Computed properties of ScSiSe3 (R-3)

The starting structure is a guess, made by putting other elements into another crystal's structure, and relaxing or resizing it with learned potentials.

How was it computed?
Structure relaxed by r2SCAN+D3(BJ) in our DFT code. Also run on that structure: the hybrid HSE06+D3(BJ) (our DFT code). Relaxed separately: rVV10 (our DFT code) and the machine-learned potential MACE-MPA-0+D3(BJ).

Computing times, on virtual CPUs of a shared AMD EPYC server
Method | k-points | One run
r2SCAN+D3(BJ) (our DFT code) | 5×5×5 | 48 s on 1 CPU
r2SCAN+D3(BJ) (VASP) | 5×5×5 | not given
rVV10 (our DFT code) | 5×5×5 | 29 s on 1 CPU
r2SCAN (our DFT code) | 5×5×5 | 34 s on 1 CPU
rMS-RPBEl (VASP) | 5×5×5 | not given
HSE06+D3(BJ) (our DFT code) | 3×3×3 | 56 s on 1 CPU
HSE12 (our DFT code) | 3×3×3 | 57 s on 1 CPU
MACE-MPA-0+D3(BJ) | n/a | under 1 s on 1 CPU
One run is the wall time to compute the 10-atom cell from scratch, at fixed geometry with those k-points, plus any analysis of its bands, orbitals and charges, which differs between methods. Semilocal runs correct the energies, forces and stresses of HSE06+D3(BJ) (our DFT code) and HSE12 (our DFT code) for a coarse k-mesh, and a single run's time leaves them out.

The HSE06+D3(BJ) k-mesh is coarse, which can put its gap about 0.05 eV off.

Where are the atoms?
The crystal is trigonal, R-3 (No. 148, hexagonal axes), with a = 6.482 Å, c = 19.933 Å. Its sites are Si 6c (0, 0, 0.4437); Sc 6c (0, 0, 0.1664); Se 18f (0.3329, 0.0067, 0.2525). Sc has 6 Se at 2.74 Å.

What does the calculation predict?
Property | r2SCAN+D3(BJ) | HSE06+D3(BJ) | rVV10 | MACE-MPA-0+D3(BJ)
Band gap (eV) | 1.47 | 2.03 | 1.20 | n/a
Formation energy (eV/atom) | −1.229 | n/a | −1.021 | −1.108
Volume per atom (Å³) | 24.18 | n/a | 24.84 | 23.43
Bulk modulus (GPa) | n/a | n/a | 33 | 35
Harmonic-mean electron mass (m_e) | 0.899 | 0.736 | 0.955 | n/a
Harmonic-mean hole mass (m_e) | 2.20 | 1.88 | n/a | n/a
Shear modulus (GPa) | n/a | n/a | 19 | 24
Highest TO phonon at Γ (cm⁻¹) | n/a | n/a | 538 | 563

In r2SCAN+D3(BJ) the gap is indirect; the valence edge is mainly Se p; the conduction edge is mainly Sc d.

What is known of its stability?
At 0 K, rVV10 finds no imaginary vibration at the zone centre.